Relaxed surfaces of LaTlF4 (Pnma)

Miller indices refer to the conventional cell with roughly a = 6.5 Å, b = 3.9 Å, c = 16.2 Å. A slab's termination, or an adsorbate's site, needn't be the most stable one. Unless it was free, the lattice is the bulk crystal's, which may come from another functional.

A (001) slab (16 F, 4 La and 4 Tl atoms), relaxed in r2SCAN:
24
Lattice="3.8528 0 0 0 6.4139 0 0 0 30.5042" pbc="T T F"
Tl 0.963 4.441 7.896
F 2.89 2.853 8.216
F 0.963 0.682 9.04
La 2.89 1.559 10.18
F 0.963 3.257 10.2
F 2.89 5.528 10.583
F 0.963 0.861 11.72
F 2.89 3.18 12.058
La 0.963 4.823 12.108
F 2.89 5.707 13.291
F 0.963 3.766 14.211
Tl 2.89 1.827 14.462
Tl 2.89 5.034 16.042
F 0.963 0.559 16.293
F 2.89 2.5 17.213
La 0.963 1.616 18.396
F 2.89 6.387 18.446
F 0.963 4.068 18.784
F 2.89 2.321 19.921
F 0.963 0.05 20.304
La 2.89 4.766 20.324
F 0.963 3.889 21.464
F 2.89 6.06 22.288
Tl 0.963 1.234 22.608
